Relaxed crystal structures

UV4P2 (P42/mnm), relaxed in r2SCAN:
{"group": "P4_2/mnm", "cell": {"a": 7.925, "c": 3.3}, "sites": [["U", "2b", 0, 0, 0.5], ["V", "8i", 0.0703, 0.3283, 0], ["P", "4g", 0.2157, 0.7843, 0]]}

YV4P2 (P42/mnm), relaxed in r2SCAN:
{"group": "P4_2/mnm", "cell": {"a": 7.863, "c": 3.374}, "sites": [["Y", "2b", 0, 0, 0.5], ["V", "8i", 0.0762, 0.3369, 0], ["P", "4g", 0.2114, 0.7886, 0]]}

U2V3P (P63/mmc), relaxed in r2SCAN:
{"group": "P6_3/mmc", "cell": {"a": 5.309, "c": 7.966}, "sites": [["U", "4f", "1/3", "2/3", 0.0844], ["V", "6h", 0.8259, 0.6518, 0.25], ["P", "2a", 0, 0, 0]]}

Th8UP (I4/mmm), relaxed in r2SCAN:
{"group": "I4/mmm", "cell": {"a": 10.995, "c": 5.292}, "sites": [["U", "2a", 0, 0, 0], ["P", "2b", 0, 0, 0.5], ["Th", "8h", 0.3234, 0.3234, 0], ["Th", "8i", 0.3365, 0, 0]]}

USc2P (P21/c), relaxed in r2SCAN:
{"group": "P2_1/c", "cell": {"a": 5.85, "b": 7.092, "c": 10.213, "beta": 124.31}, "sites": [["U", "4e", 0.1157, 0.0225, 0.238], ["Sc", "4e", 0.1832, 0.6835, 0.0509], ["Sc", "4e", 0.4252, 0.1932, 0.0526], ["P", "4e", 0.3483, 0.1122, 0.7543]]}

Na8UP (P4/nmm), relaxed in r2SCAN:
{"group": "P4/nmm", "origin": 2, "cell": {"a": 4.024, "c": 43.529}, "sites": [["U", "2c", 0.25, 0.25, 0.0297], ["P", "2c", 0.25, 0.25, 0.9656], ["Na", "2c", 0.25, 0.25, 0.9011], ["Na", "2c", 0.25, 0.25, 0.1536], ["Na", "2c", 0.25, 0.25, 0.7928], ["Na", "2c", 0.25, 0.25, 0.2602], ["Na", "2c", 0.25, 0.25, 0.6865], ["Na", "2c", 0.25, 0.25, 0.3667], ["Na", "2c", 0.25, 0.25, 0.58], ["Na", "2c", 0.25, 0.25, 0.4734]]}

Li8UP (Cmcm), relaxed in r2SCAN:
{"group": "Cmcm", "cell": {"a": 4.195, "b": 51.553, "c": 3.949}, "sites": [["U", "4c", 0, 0.276, 0.25], ["P", "4c", 0, 0.2224, 0.25], ["Li", "4c", 0, 0.1748, 0.25], ["Li", "4c", 0, 0.3424, 0.25], ["Li", "4c", 0, 0.8825, 0.25], ["Li", "4c", 0, 0.6159, 0.25], ["Li", "4c", 0, 0.4297, 0.25], ["Li", "4c", 0, 0.0702, 0.25], ["Li", "4c", 0, 0.9765, 0.25], ["Li", "4c", 0, 0.5233, 0.25]]}

Na15U2P3 (P-3m1), relaxed in r2SCAN:
{"group": "P-3m1", "cell": {"a": 3.963, "c": 52.396}, "sites": [["P", "1a", 0, 0, 0], ["U", "2d", "1/3", "2/3", 0.0331], ["P", "2d", "1/3", "2/3", 0.9377], ["Na", "2c", 0, 0, 0.0932], ["Na", "2d", "1/3", "2/3", 0.8443], ["Na", "2d", "1/3", "2/3", 0.2125], ["Na", "2c", 0, 0, 0.2698], ["Na", "2d", "1/3", "2/3", 0.6723], ["Na", "2d", "1/3", "2/3", 0.385], ["Na", "2d", "1/3", "2/3", 0.5574], ["Na", "1b", 0, 0, 0.5]]}

Na13Ca2U2P3 (P-3m1), relaxed in r2SCAN:
{"group": "P-3m1", "cell": {"a": 3.947, "c": 52.479}, "sites": [["P", "1a", 0, 0, 0], ["U", "2d", "1/3", "2/3", 0.0322], ["P", "2d", "1/3", "2/3", 0.9358], ["Ca", "2c", 0, 0, 0.0953], ["Na", "2d", "1/3", "2/3", 0.8424], ["Na", "2d", "1/3", "2/3", 0.2155], ["Na", "2c", 0, 0, 0.2723], ["Na", "2d", "1/3", "2/3", 0.6709], ["Na", "2d", "1/3", "2/3", 0.3861], ["Na", "2d", "1/3", "2/3", 0.557], ["Na", "1b", 0, 0, 0.5]]}

Na7BaUP (P4/nmm), relaxed in r2SCAN:
{"group": "P4/nmm", "origin": 2, "cell": {"a": 4.067, "c": 44.821}, "sites": [["U", "2c", 0.25, 0.25, 0.0317], ["P", "2c", 0.25, 0.25, 0.968], ["Ba", "2c", 0.25, 0.25, 0.8981], ["Na", "2c", 0.25, 0.25, 0.1711], ["Na", "2c", 0.25, 0.25, 0.7772], ["Na", "2c", 0.25, 0.25, 0.2736], ["Na", "2c", 0.25, 0.25, 0.6763], ["Na", "2c", 0.25, 0.25, 0.3738], ["Na", "2c", 0.25, 0.25, 0.5758], ["Na", "2c", 0.25, 0.25, 0.4747]]}

Na6UMg2P (Pmmn), relaxed in r2SCAN:
{"group": "Pmmn", "origin": 2, "cell": {"a": 4.03, "b": 3.936, "c": 41.518}, "sites": [["U", "2a", 0.25, 0.25, 0.0357], ["P", "2a", 0.25, 0.25, 0.9689], ["Mg", "2a", 0.25, 0.25, 0.9077], ["Mg", "2a", 0.25, 0.25, 0.122], ["Na", "2b", 0.25, 0.75, 0.1863], ["Na", "2b", 0.25, 0.75, 0.7554], ["Na", "2b", 0.25, 0.75, 0.301], ["Na", "2b", 0.25, 0.75, 0.6425], ["Na", "2b", 0.25, 0.75, 0.4146], ["Na", "2b", 0.25, 0.75, 0.5285]]}
